Relaxed crystal structures

Zr2O(PO4)2 (C2/m), relaxed in r2SCAN:
{"group": "C2/m", "cell": {"a": 8.659, "b": 6.666, "c": 6.268, "beta": 107.69}, "sites": [["Zr", "4i", 0.2338, 0, 0.1255], ["P", "4i", 0.3266, 0, 0.7048], ["O", "8j", 0.2723, 0.1753, 0.8307], ["O", "4i", 0.4922, 0, 0.2514], ["O", "4i", 0.2329, 0, 0.4581], ["O", "2a", 0, 0, 0]]}

Th2O(PO4)2 (C2/m), relaxed in r2SCAN:
{"group": "C2/m", "cell": {"a": 9.193, "b": 7.222, "c": 6.755, "beta": 106.81}, "sites": [["Th", "4i", 0.2387, 0, 0.1467], ["P", "4i", 0.3262, 0, 0.7168], ["O", "8j", 0.2806, 0.167, 0.8322], ["O", "4i", 0.5032, 0, 0.2536], ["O", "4i", 0.2373, 0, 0.4891], ["O", "2a", 0, 0, 0]]}

Hf2O(PO4)2 (C2/m), relaxed in r2SCAN:
{"group": "C2/m", "cell": {"a": 8.621, "b": 6.61, "c": 6.237, "beta": 107.75}, "sites": [["Hf", "4i", 0.2337, 0, 0.1243], ["P", "4i", 0.3265, 0, 0.7036], ["O", "8j", 0.2714, 0.1761, 0.8306], ["O", "4i", 0.4916, 0, 0.2512], ["O", "4i", 0.2325, 0, 0.4559], ["O", "2a", 0, 0, 0]]}
